Relaxed structures: amorphous SiO2/HfO2 with an oxide layer of 50% Tc and 50% Zr

Each slab has the added oxide between SiO2 below and HfO2 above. Learned potentials melted, quenched and relaxed it. DFT then relaxed only its middle, for up to 12 steps.

A slab (Hf24O118Si24Tc4Zr4), relaxed in r2SCAN:
174
Lattice="10.5 0 0 0 10.5 0 0 0 31" pbc="T T F"
O 3.533 9.895 5.308
O 1.272 0.677 5.396
O 3.287 2.171 5.363
O 3.229 7.18 5.657
O 9.991 2.781 5.75
Si 2.821 0.724 5.91
O 2.45 4.68 5.874
O 9.232 0.253 6.099
O 5.011 3.895 6.051
Si 0.002 1.269 6.157
O 7.404 2.807 6.207
Si 3.462 3.5 6.27
Si 3.416 8.642 6.338
Si 2.376 6.126 6.568
Si 8.826 3.444 6.678
O 0.836 6.633 6.73
O 8.62 5.064 6.777
Si 6.089 3.212 7.054
O 1.993 8.897 7.134
O 7.237 9.408 7.225
O 4.726 8.61 7.271
Si 8.752 9.887 7.399
O 3.221 0.674 7.517
O 6.768 6.92 7.471
O 9.786 8.64 7.571
O 0.48 1.343 7.717
Si 0.744 7.982 7.66
O 5.498 1.942 7.877
O 3.233 3.182 7.869
Si 7.53 5.58 7.893
Si 6.188 8.374 7.889
O 6.457 4.384 8.106
O 3.021 6.167 8.083
O 9.069 2.975 8.22
Si 3.953 1.817 8.418
O 8.807 0.345 8.718
Si 9.789 1.639 8.777
O 8.446 6.159 9.102
O 1.125 7.555 9.195
Si 2.396 6.58 9.528
O 5.97 8.386 9.519
O 4.091 1.607 10.004
O 10.064 1.942 10.33
O 1.887 5.272 10.343
O 3.579 7.347 10.311
O 8.586 4.183 10.583
Si 8.548 5.787 10.65
Si 4.837 8.274 10.701
O 4.317 9.765 10.977
Si 4.652 0.794 11.305
Si 9.429 3.062 11.329
O 7.184 6.218 11.377
O 9.796 6.482 11.402
O 6.244 0.961 11.71
Si 1.542 4.617 11.793
O 2.589 3.42 12.037
O 0.143 3.82 12.03
O 5.38 7.753 12.151
O 8.379 2.463 12.39
O 1.193 0.958 12.463
O 3.802 1.269 12.582
Si 7.497 1.167 12.745
Si 6.684 6.991 12.696
O 1.412 5.857 12.835
O 8.589 0.016 12.938
Si 2.372 2.021 12.857
Si 0.018 6.713 12.856
O 0.367 8.272 13.071
O 7.813 7.966 13.412
Zr 0.008 10.169 13.415
O 6.767 5.946 13.989
O 9.541 6.133 14.027
O 4.716 3.394 14.158
O 6.832 1.486 14.25
O 2.114 2.413 14.394
Si 8.12 6.768 14.542
Tc 5.333 2.139 15.058
O 0.668 0.012 15.22
O 4.199 0.911 15.182
O 5.853 8.701 15.462
O 2.849 6.725 15.606
O 10.461 3.122 16.003
Zr 1.525 1.618 16.099
O 8.188 7.104 16.091
O 0.321 6.318 16.543
O 8.091 10.126 16.503
O 5.602 2.76 16.641
Tc 6.56 9.365 16.832
Tc 1.971 6.552 17.007
O 3.013 2.126 17.235
O 8.545 4.686 17.232
O 5.514 0.064 17.385
Tc 9.54 3.307 17.473
O 8.465 1.99 17.706
O 2.61 5.117 17.829
Hf 9.114 6.816 17.913
O 2.159 8.021 17.855
O 0.454 1.372 17.97
O 9.715 8.623 17.973
Hf 4.079 3.484 18.224
O 6.772 8.214 18.175
O 5.511 4.815 18.341
Zr 9.377 10.484 18.433
O 0.051 3.874 18.73
O 0.3 6.503 19.171
O 7.808 10.444 19.616
O 5 2.607 19.736
O 8.08 6.423 19.677
O 2.566 3.281 19.803
O 0.199 10.143 19.906
Hf 1.431 1.276 19.966
O 7.644 3.224 19.988
Hf 6.474 5.008 20.047
O 2.674 10.108 19.966
O 5.503 6.832 20.146
O 5.405 10.204 20.143
O 2.623 6.647 20.159
Hf 1.387 8.393 20.218
Zr 1.353 5.013 20.251
Hf 6.511 8.532 20.381
Hf 6.542 1.404 20.462
O 10.471 2.259 20.799
O 4.997 4.765 21.435
O 10.233 4.917 21.408
O 0.036 7.887 21.485
Hf 3.847 3.069 21.571
Hf 8.945 3.216 21.594
Hf 4.023 6.699 21.593
Hf 9.07 6.659 21.585
Hf 3.927 10.169 21.582
O 2.467 1.431 21.849
O 5.064 1.451 21.941
O 7.722 8.183 21.887
O 2.564 8.455 21.947
O 5.064 8.472 21.881
O 7.744 1.593 22.02
O 2.493 4.822 21.993
O 7.71 4.965 21.983
O 3.652 3.158 23.662
O 8.905 3.153 23.678
O 3.653 6.66 23.658
O 8.904 6.655 23.678
O 3.651 10.161 23.661
O 8.903 10.151 23.675
O 1.127 3.158 23.86
O 6.378 3.161 23.866
O 1.124 6.658 23.855
O 6.38 6.663 23.867
O 1.124 10.155 23.856
O 6.376 10.164 23.868
Hf 2.244 1.408 24.142
Hf 2.243 4.91 24.142
Hf 2.243 8.408 24.14
Hf 7.495 1.411 24.162
Hf 7.495 4.911 24.162
Hf 7.494 8.414 24.161
Hf 4.905 3.162 25.249
Hf 4.905 6.663 25.247
Hf 4.903 10.163 25.25
Hf 10.164 3.155 25.257
Hf 10.162 6.656 25.257
Hf 10.162 10.154 25.255
O 3.613 1.414 25.618
O 8.872 1.405 25.631
O 3.612 4.915 25.616
O 8.867 4.903 25.635
O 3.612 8.412 25.614
O 8.867 8.411 25.634
O 0.814 1.404 25.674
O 6.055 1.414 25.684
O 0.81 4.909 25.674
O 6.052 4.913 25.679
O 0.811 8.403 25.674
O 6.052 8.414 25.68

A slab (Hf24O118Si24Tc4Zr4), relaxed in r2SCAN:
174
Lattice="10.5 0 0 0 10.5 0 0 0 31" pbc="T T F"
O 6.418 1.572 5.459
O 6.151 4.342 5.485
O 4.098 6.416 5.46
O 1.29 6.825 5.504
O 8.534 3.008 5.632
O 9.166 7.465 5.604
O 7.341 9.453 5.766
O 0.769 2.7 6.031
Si 6.956 3.012 6.028
O 6.619 6.899 6.036
O 4.811 10.078 6.024
O 10.021 4.987 6.093
Si 5.498 5.743 6.092
Si 6.309 0.128 6.218
Si 10.364 6.546 6.234
Si 2.75 7.057 6.199
Si 7.791 7.989 6.319
Si 9.867 3.431 6.439
O 2.774 8.665 6.43
O 2.642 0.963 6.489
Si 3.431 10.082 6.853
Si 2.055 2.389 6.987
O 3.116 3.634 7.007
O 5.06 5.32 7.598
O 2.64 6.227 7.593
O 6.863 2.955 7.661
O 6.517 0.387 7.803
O 10.346 6.828 7.845
O 8.091 8.083 7.926
O 9.66 3.035 8.014
Si 3.524 4.917 7.952
O 1.585 2.335 8.545
O 3.594 10.123 8.459
Si 6.589 1.735 8.689
Si 9.029 7.041 8.765
O 8.13 5.674 8.939
Si 0.233 2.922 9.239
O 5.178 2.1 9.379
O 3.347 4.654 9.524
O 7.567 1.274 9.885
Si 3.35 9.886 10.017
O 0.547 4.275 10.112
O 5.842 4.705 10.136
O 9.516 7.585 10.221
O 10.01 1.998 10.345
Si 7.333 5.246 10.291
O 4.373 8.697 10.505
O 1.877 9.447 10.504
O 3.491 0.817 10.806
Si 4.361 4.764 10.78
Si 4.693 1.882 10.905
O 8.146 3.99 10.993
O 7.053 6.694 10.984
Si 7.276 0.61 11.36
O 7.368 9.502 11.378
Si 9.054 2.7 11.486
O 4.282 3.308 11.558
O 4.093 6.168 11.576
Si 0.622 4.51 11.749
O 5.808 1.123 11.789
Si 9.868 7.427 11.819
Si 4.251 7.783 11.871
O 0.068 5.988 12.025
Si 7.133 7.982 11.975
Si 1.696 9.377 12.141
O 8.332 1.469 12.253
O 0.323 8.589 12.35
O 1.991 4.055 12.431
O 10.145 3.373 12.494
O 8.521 7.623 12.731
O 5.663 7.997 12.684
O 2.975 8.437 12.658
O 1.589 0.325 12.834
Zr 1.928 2.227 13.415
O 3.829 1.649 14.08
O 5.96 3.825 14.266
O 6.388 0.564 14.5
O 0.272 7.016 14.691
O 1.29 2.513 15.124
O 7.144 6.108 15.055
Tc 4.937 0.911 15.256
Tc 6.387 4.732 15.62
O 9.165 9.03 15.644
O 1.351 9.483 15.787
Tc 0.187 8.179 15.89
O 4.305 9.925 15.894
O 5.231 1.973 16.531
O 4.938 5.158 16.492
O 7.529 3.789 16.597
O 1.975 7.327 16.695
O 10.392 1.404 16.948
O 2.405 3.937 16.887
O 2.451 1.052 17.147
Tc 1.374 2.43 17.154
O 7.889 0.55 17.256
O 10.38 3.732 17.532
Zr 2.999 5.828 17.542
O 10.061 7.641 17.489
O 6.946 7.673 17.54
Zr 2.89 9.136 17.465
Hf 8.619 2.32 17.638
Hf 8.22 9.12 17.632
O 4.141 7.582 17.851
O 1.586 2.549 18.992
O 1.656 8.963 19.004
O 1.595 5.873 19.097
O 4.051 9.859 19.083
O 6.876 2.365 19.162
O 4.142 5.423 19.228
Zr 5.802 7.481 19.183
O 6.738 9.509 19.241
O 6.707 5.635 19.344
O 9.326 9.122 19.321
O 9.451 2.45 19.421
O 4.303 2.35 19.497
O 9.546 5.837 19.502
Hf 0.219 4.132 19.632
Hf 5.524 0.679 19.712
Hf 0.214 7.568 19.679
Hf 5.586 3.987 19.847
Hf 2.842 9.379 20.807
O 1.817 0.563 20.943
Hf 2.799 2.248 20.89
Hf 8.098 5.822 20.93
Hf 2.939 5.874 20.898
O 7.045 7.594 20.915
Hf 8.218 2.238 20.994
O 1.766 4.077 20.992
Hf 8.144 9.418 20.96
O 1.698 7.559 21.101
O 4.261 7.563 21.06
O 6.91 0.638 21.162
O 7.018 4.002 21.243
O 4.317 0.521 21.359
O 9.39 0.556 21.428
O 9.552 4.059 21.365
O 4.308 4.156 21.412
O 9.529 7.616 21.382
O 3.127 2.328 23.021
O 8.377 2.328 23.024
O 3.127 5.83 23.021
O 8.377 5.828 23.023
O 3.127 9.328 23.021
O 8.377 9.326 23.023
O 0.404 2.325 23.223
O 5.656 2.327 23.219
O 0.405 5.824 23.221
O 5.656 5.826 23.218
O 0.405 9.325 23.22
O 5.655 9.327 23.218
Hf 4.544 0.578 23.505
Hf 9.794 0.573 23.508
Hf 4.544 4.077 23.504
Hf 9.792 4.074 23.509
Hf 4.543 7.577 23.503
Hf 9.792 7.574 23.508
Hf 1.88 2.324 24.608
Hf 7.129 2.325 24.609
Hf 1.88 5.824 24.608
Hf 7.13 5.826 24.608
Hf 1.881 9.323 24.607
Hf 7.128 9.326 24.608
O 0.735 0.573 25.034
O 3.177 0.576 24.977
O 5.984 0.577 25.03
O 8.426 0.575 24.981
O 0.735 4.074 25.036
O 3.175 4.076 24.976
O 5.984 4.078 25.032
O 8.425 4.077 24.982
O 0.736 7.574 25.033
O 3.177 7.577 24.979
O 5.985 7.577 25.03
O 8.426 7.577 24.983

A slab (Hf24O118Si24Tc4Zr4), relaxed in r2SCAN:
174
Lattice="10.5 0 0 0 10.5 0 0 0 31" pbc="T T F"
O 2.559 4.74 5.398
O 4.433 6.752 5.412
O 5.259 4.156 5.468
O 10.474 4.151 5.735
Si 4.066 5.213 5.846
O 2.59 8.597 5.845
O 5.133 9.379 5.908
O 5.955 1.586 5.953
O 7.864 3.404 6.146
O 10.284 9.016 6.123
Si 6.244 3.152 6.332
Si 1.242 4.993 6.35
Si 4.122 8.143 6.251
O 0.971 6.608 6.381
O 7.634 10.082 6.409
Si 6.064 0.06 6.566
Si 1.165 8.214 6.552
Si 9.262 3.897 6.81
Si 8.955 9.348 7.048
O 3.843 5.244 7.445
O 9.126 5.378 7.452
O 8.441 7.936 7.622
O 4.256 7.725 7.849
O 5.896 3.523 7.878
O 1.379 4.453 7.902
O 9.848 2.943 8.025
O 5.434 0.229 8.066
O 1.408 8.662 8.085
O 6.817 6.023 8.226
Si 8.358 6.497 8.302
O 9.446 10.3 8.262
Si 3.867 6.323 8.639
Si 6.134 4.733 8.94
Si 0.545 3.571 8.999
O 2.548 6.633 9.419
O 7.222 9.628 9.516
Si 5.992 0.269 9.585
O 4.856 5.482 9.643
Si 1.749 8.037 9.567
O 6.829 1.703 9.844
O 1.353 2.462 9.822
O 8.83 6.623 9.844
Si 8.774 10.07 9.804
O 0.028 4.678 10.019
O 7.12 4.234 10.107
O 2.67 9.219 10.141
O 10.051 9.383 10.548
O 4.811 0.042 10.632
O 0.684 7.298 10.606
Si 10.124 6.098 10.661
Si 7.338 2.856 10.892
O 8.304 0.374 11.246
Si 1.415 2.025 11.395
Si 3.258 10.083 11.399
O 2.801 1.208 11.614
O 0.217 1.022 11.726
O 8.791 3.095 11.659
Si 0.235 9.93 11.961
O 6.264 2.78 12.125
O 9.825 5.56 12.181
O 0.932 3.334 12.293
O 1.704 9.502 12.36
Si 9.918 3.947 12.503
O 4.093 9.153 12.52
Si 8.144 10.315 12.744
O 6.889 9.279 12.947
O 9.586 9.66 13.157
Si 6.334 1.873 13.415
Si 5.349 9.589 13.408
O 5.228 0.717 13.548
O 7.761 1.124 13.65
O 9.627 3.934 14.156
O 1.182 1.282 14.669
O 6.017 2.863 14.697
O 5.045 8.886 14.85
O 9.428 7.896 15.36
O 1.374 9.304 15.44
O 2.647 3.409 15.463
Zr 3.353 8.465 15.756
O 7.694 5.64 15.949
O 4.468 1.18 15.999
Tc 1.637 2.184 16.008
Zr 9.169 4.088 16.031
O 7.984 2.464 16.142
Tc 10.278 9.123 16.111
O 2.408 6.801 16.159
O 9.39 0.097 16.308
Tc 5.896 1.996 16.321
O 5.067 6.665 16.334
O 0.094 2.749 16.898
Tc 6.611 6.527 16.998
O 6.678 0.661 17.22
O 2.313 1.165 17.181
O 7.217 8.064 17.325
O 5.59 3.234 17.422
O 0.066 5.254 17.542
O 3.536 8.993 17.596
O 0.005 8.652 17.761
Hf 8.536 1.452 17.895
Zr 1.935 6.093 17.931
O 2.729 4.335 18.045
O 8.525 3.641 18.175
O 6.546 5.596 18.452
Zr 10.489 3.828 19.114
O 8.632 10.208 19.245
O 9.89 1.837 19.378
O 7.258 1.863 19.511
O 1.616 7.771 19.468
Hf 3.533 9.047 19.549
O 3.575 6.226 19.566
O 5.394 7.995 19.626
O 1.734 2.692 19.706
Hf 7.149 3.924 19.722
O 8.639 7.846 19.821
O 5.146 3.355 19.978
Hf 3.242 4.032 19.987
Hf 10.425 9.025 19.951
O 4.944 10.482 19.997
O 1.202 5.153 20.13
Hf 6.942 9.239 20.076
O 1.92 10.214 20.067
O 9.03 4.753 20.366
Hf 8.743 1.328 21.113
Hf 5.444 1.6 21.096
O 6.711 5.475 21.052
Hf 5.048 6.596 21.126
Hf 1.484 1.374 21.16
Hf 8.522 6.494 21.238
Hf 1.951 6.619 21.197
O 10.268 10.448 21.366
O 7.056 0.14 21.487
O 3.442 2.256 21.562
O 0.015 7.61 21.554
O 3.481 8.049 21.581
O 10.399 2.587 21.708
O 7.131 2.8 21.672
O 3.493 5.246 21.713
O 6.918 7.916 21.679
O 1.721 1.488 23.297
O 5.219 1.489 23.297
O 8.723 1.489 23.297
O 1.719 6.739 23.295
O 5.221 6.74 23.295
O 8.722 6.739 23.294
O 1.721 4.014 23.489
O 5.221 4.015 23.491
O 8.718 4.015 23.489
O 1.72 9.266 23.487
O 5.221 9.266 23.49
O 8.72 9.265 23.489
Hf 3.47 2.899 23.78
Hf 6.969 2.9 23.78
Hf 10.469 2.9 23.779
Hf 10.469 8.15 23.777
Hf 3.47 8.151 23.777
Hf 6.97 8.151 23.778
Hf 1.721 0.236 24.879
Hf 5.221 0.236 24.88
Hf 8.722 0.236 24.88
Hf 1.721 5.486 24.878
Hf 5.221 5.486 24.878
Hf 8.72 5.486 24.878
O 3.47 1.53 25.255
O 6.97 1.528 25.254
O 10.471 1.53 25.254
O 3.47 4.339 25.304
O 6.97 4.338 25.307
O 10.47 4.339 25.301
O 3.469 6.78 25.252
O 6.972 6.779 25.251
O 10.469 6.78 25.252
O 3.469 9.588 25.304
O 6.971 9.588 25.305
O 10.471 9.588 25.303

A slab (Hf24O118Si24Tc4Zr4), relaxed in r2SCAN:
174
Lattice="10.5 0 0 0 10.5 0 0 0 31" pbc="T T F"
O 8.712 0.802 5.329
O 0.924 1.578 5.444
O 3.571 0.845 5.496
O 3.072 6.178 5.485
O 9.361 3.34 5.571
O 2.744 3.464 5.585
O 6.132 10.405 5.727
O 8.337 8.736 5.771
Si 9.87 1.815 5.909
O 0.664 5.128 5.892
Si 2.43 1.911 6.013
O 8.807 6.131 5.981
O 4.128 8.732 5.955
Si 2.249 4.91 6.133
Si 7.721 10.218 6.073
Si 9.651 4.77 6.315
Si 4.583 10.281 6.254
Si 3.612 7.319 6.541
Si 8.448 7.494 6.811
O 4.711 6.505 7.419
O 9.931 1.533 7.512
O 7.008 7.413 7.505
O 2.51 1.845 7.64
O 2.352 7.602 7.551
O 7.852 10.403 7.685
O 2.392 4.998 7.758
O 4.439 0.126 7.857
O 9.295 4.494 7.887
O 9.434 7.773 8.089
O 7.606 2.42 8.181
O 6.715 4.896 8.269
Si 6.062 6.389 8.28
Si 8.604 1.15 8.366
Si 7.96 3.932 8.64
Si 2.115 6.365 8.59
Si 3.667 1.329 8.659
O 4.771 2.489 9.035
O 0.617 6.163 9.164
Si 9.932 7.174 9.449
O 2.891 0.535 9.789
O 5.689 6.855 9.794
O 9.046 0.843 9.93
O 2.905 6.822 9.924
O 4.161 4.847 10.067
O 8.325 3.875 10.227
O 8.71 6.435 10.203
O 10.378 8.395 10.408
Si 4.462 3.346 10.469
Si 4.33 6.542 10.706
O 0.822 1.596 11.131
Si 8.478 5.176 11.149
Si 2.386 1.175 11.155
Si 9.847 0.973 11.339
O 3.265 2.535 11.294
O 4.14 8.176 11.513
O 5.634 3.433 11.63
Si 10.257 8.508 11.993
O 9.857 5.035 12.116
O 7.309 5.38 12.177
O 4.729 5.91 12.211
O 10.092 10.082 12.241
O 2.576 10.42 12.16
O 9.078 1.789 12.498
Si 5.829 4.786 12.537
Si 3.633 9.216 12.556
O 0.937 7.541 12.664
O 9.12 7.642 12.788
Tc 10.309 6.177 13.432
O 4.777 10.098 13.474
O 1.197 5.424 13.973
O 2.935 8.736 14.04
O 5.983 4.548 14.134
Hf 9.294 1.507 14.423
O 8.854 3.347 14.679
O 9.161 6.007 14.731
Si 3.815 9.891 14.772
O 2.813 0.755 15.021
O 7.603 0.866 15.214
O 10.205 10.115 15.223
O 0.831 7.583 15.318
Zr 7.49 4.476 15.414
O 0.557 2.14 15.671
O 2.884 3.471 15.997
Tc 0.219 8.83 16.249
O 4.394 9.566 16.212
Tc 2.284 1.959 16.292
O 6.651 3.042 16.467
Si 7.292 1.565 16.657
O 6.657 6.069 16.836
O 3.888 6.185 17.095
O 9.414 8.053 17.15
O 8.899 4.58 17.186
O 8.806 1.67 17.289
O 1.426 9.262 17.349
O 3.598 1.372 17.391
O 6.385 0.809 17.754
Tc 5.343 6.565 17.809
O 1.326 1.777 17.94
Zr 10.091 2.997 17.947
Zr 9.633 6.184 18.139
O 5.477 8.218 18.097
Zr 4.661 10.297 18.094
O 0.672 4.844 18.33
O 5.522 5.836 19.416
O 8.261 6.104 19.555
O 3.131 9.936 19.556
O 8.331 3.035 19.742
O 0.203 6.967 19.743
O 8.421 10.342 19.744
O 0.35 2.852 19.876
O 2.886 3.069 19.899
O 2.835 6.563 19.881
O 5.649 10.286 19.876
O 5.772 3.016 19.981
O 0.61 10.034 20.035
Hf 1.764 1.243 20.149
Hf 7.11 1.221 20.161
Hf 1.807 4.753 20.174
Hf 7.074 4.582 20.311
Hf 1.731 8.337 20.274
Hf 4.343 2.979 21.408
Hf 9.498 9.994 21.35
O 3.255 1.18 21.516
Hf 9.602 2.983 21.493
Hf 4.299 6.588 21.503
Hf 9.476 6.659 21.452
Hf 4.478 9.949 21.461
O 8.493 8.276 21.582
O 0.529 4.798 21.728
O 3.269 4.781 21.667
O 3.133 8.347 21.675
O 8.448 1.333 21.756
O 8.464 4.747 21.751
O 5.79 1.246 21.898
O 0.565 1.382 21.859
O 5.775 4.872 21.853
O 0.522 8.2 21.903
O 5.603 8.181 21.855
O 4.611 3.019 23.54
O 9.865 3.037 23.54
O 4.616 6.508 23.546
O 9.868 6.537 23.538
O 4.61 10.032 23.549
O 9.862 10.026 23.548
O 1.887 3.03 23.742
O 7.139 3.028 23.728
O 1.895 6.531 23.738
O 7.141 6.525 23.729
O 7.135 10.029 23.744
O 1.889 10.028 23.754
Hf 0.776 1.28 24.032
Hf 6.019 1.28 24.03
Hf 0.775 4.783 24.025
Hf 6.02 4.775 24.024
Hf 0.775 8.278 24.037
Hf 6.027 8.274 24.027
Hf 3.359 3.026 25.129
Hf 8.604 3.032 25.12
Hf 3.359 6.522 25.131
Hf 8.609 6.528 25.12
Hf 3.36 10.026 25.137
Hf 8.607 10.03 25.128
O 4.649 1.279 25.506
O 9.895 1.286 25.494
O 4.649 4.766 25.5
O 7.454 4.779 25.549
O 9.896 4.787 25.491
O 4.651 8.27 25.494
O 9.899 8.279 25.504
O 2.208 1.281 25.562
O 7.457 1.285 25.553
O 2.206 4.781 25.558
O 2.211 8.273 25.568
O 7.46 8.276 25.552

A slab (Hf24O118Si24Tc4Zr4), relaxed in r2SCAN:
174
Lattice="10.5 0 0 0 10.5 0 0 0 31" pbc="T T F"
O 4.519 5.859 5.311
O 6.736 7.377 5.45
O 4.384 8.617 5.412
O 4.951 3.143 5.645
O 5.227 0.574 5.847
O 8.844 5.83 5.788
Si 5.155 7.275 5.834
O 8.979 3.137 5.987
O 2.621 10.382 6.1
O 0.638 4.596 6.244
Si 4.517 4.554 6.302
Si 4.161 9.939 6.319
Si 8.043 7.101 6.385
O 9.036 8.365 6.447
O 8.569 0.456 6.493
Si 9.541 4.578 6.504
O 1.422 2.11 6.555
Si 5.426 1.963 6.662
Si 8.461 1.982 7.009
O 3.075 4.313 6.995
Si 1.598 0.597 7.135
Si 1.624 3.633 7.109
O 6.899 2.22 7.228
Si 9.264 9.726 7.283
O 0.322 10.137 7.328
O 5.689 4.797 7.409
O 5.017 7.252 7.46
O 7.51 6.721 7.882
O 4.508 1.939 8.016
O 4.37 9.854 7.959
O 9.303 4.631 8.137
Si 6.006 6.187 8.181
O 9.339 2.092 8.39
O 2.257 0.732 8.614
O 1.1 3.578 8.662
Si 3.866 0.668 8.8
O 8.564 9.489 8.751
Si 10.008 3.449 9.022
O 9.877 7.347 9.655
O 5.752 6.06 9.757
Si 9.26 8.845 10.06
O 4.231 0.769 10.345
O 9.791 3.406 10.602
O 10.401 9.827 10.638
O 9.806 6.497 10.859
O 8.2 8.451 11.22
Si 5.731 6.222 11.369
O 5.396 7.802 11.688
Si 3.629 0.612 11.825
O 2.228 10.315 11.801
O 7.27 6.043 11.938
Si 8.571 7 11.885
Si 10.467 3.02 12.019
O 4.678 5.177 12.01
Si 0.619 10.369 11.981
O 0.228 1.421 12.175
O 1.332 3.856 12.206
O 4.73 10.256 12.638
O 3.569 1.987 12.695
Si 5.441 8.824 12.927
Hf 3.077 4.359 12.954
O 9.32 3.315 13.148
O 0.181 9.444 13.238
O 9.259 7.162 13.335
O 6.854 9.316 13.567
O 2.623 5.986 13.912
O 4.637 8.107 14.117
Si 10.101 8.26 14.207
O 5.864 2.802 14.373
Si 9.264 2.693 14.637
O 3.076 3.393 14.719
O 8.405 1.326 14.81
Zr 4.07 1.627 14.768
O 0.789 7.517 14.996
O 0.24 2.782 15.245
O 3.502 10.258 15.239
Si 2.115 6.624 15.32
O 9.066 8.937 15.267
Zr 7.442 10.05 15.273
O 8.219 3.751 15.51
Si 4.195 8.793 15.518
O 7.175 6.436 15.844
O 5.872 1.185 16.016
Tc 6.605 3.079 15.982
O 3.177 7.647 16.071
O 1.847 5.367 16.313
O 5.587 9.269 16.302
Zr 1.726 3.398 16.448
O 5.6 4.323 16.414
O 3.441 1.973 16.826
O 0.415 0.828 17.031
O 9.503 6.258 17.211
O 8.276 0.15 17.287
Tc 7.855 6.506 17.375
O 6.971 2.56 17.717
Zr 4.774 0.521 17.761
Tc 9.814 0.068 18.03
O 0.522 3.401 17.977
O 7.429 8.1 17.995
O 10.395 8.936 18.015
O 3.606 9.57 18.134
O 7.132 5.267 18.389
O 9.784 1.327 19.405
O 5.906 10.161 19.399
O 4.951 2.002 19.569
Hf 6.891 3.453 19.674
O 5.011 4.447 19.738
O 1.814 7.208 19.75
O 2.174 4.398 19.802
O 5.264 7.48 19.817
Hf 3.404 8.539 19.817
O 1.631 9.718 19.849
O 8.859 9.652 19.799
O 2.116 2.015 19.935
Hf 0.312 3.242 19.887
O 8.847 3.928 19.919
O 8.884 7.073 19.918
Hf 7.107 8.507 20.067
Hf 0.075 8.404 20.197
Tc 3.596 3.301 20.358
Hf 5.474 0.641 21.171
O 7.172 2.003 21.231
O 3.729 10.01 21.213
Hf 1.842 0.555 21.314
Hf 8.923 0.58 21.308
O 0.204 4.741 21.347
O 6.954 4.766 21.296
Hf 8.838 5.634 21.273
Hf 1.909 5.886 21.299
Hf 5.294 6.004 21.256
O 7.123 9.951 21.612
O 0.1 1.966 21.716
O 3.647 4.684 21.739
O 7.044 7.24 21.728
O 3.557 7.258 21.715
O 0.041 9.896 21.68
O 3.752 2.02 21.802
O 0.186 7.189 21.794
O 1.881 0.858 23.41
O 5.373 0.856 23.411
O 8.868 0.856 23.412
O 1.877 6.114 23.385
O 5.37 6.11 23.389
O 8.869 6.111 23.386
O 1.877 3.385 23.595
O 5.373 3.382 23.605
O 8.873 3.382 23.6
O 1.879 8.641 23.583
O 5.382 8.639 23.586
O 8.877 8.64 23.584
Hf 0.126 2.27 23.892
Hf 3.624 2.267 23.897
Hf 7.122 2.268 23.898
Hf 0.128 7.525 23.863
Hf 3.629 7.522 23.865
Hf 7.128 7.521 23.867
Hf 1.876 4.863 24.974
Hf 5.373 4.863 24.981
Hf 8.874 4.862 24.976
Hf 1.88 10.101 24.987
Hf 5.38 10.1 24.99
Hf 8.878 10.1 24.989
O 0.124 6.154 25.335
O 3.622 6.154 25.342
O 7.122 6.155 25.344
O 0.127 0.896 25.362
O 3.626 0.894 25.371
O 7.122 0.897 25.373
O 0.127 3.715 25.41
O 3.621 3.712 25.417
O 7.125 3.715 25.416
O 0.129 8.952 25.401
O 3.631 8.951 25.401
O 7.131 8.951 25.407
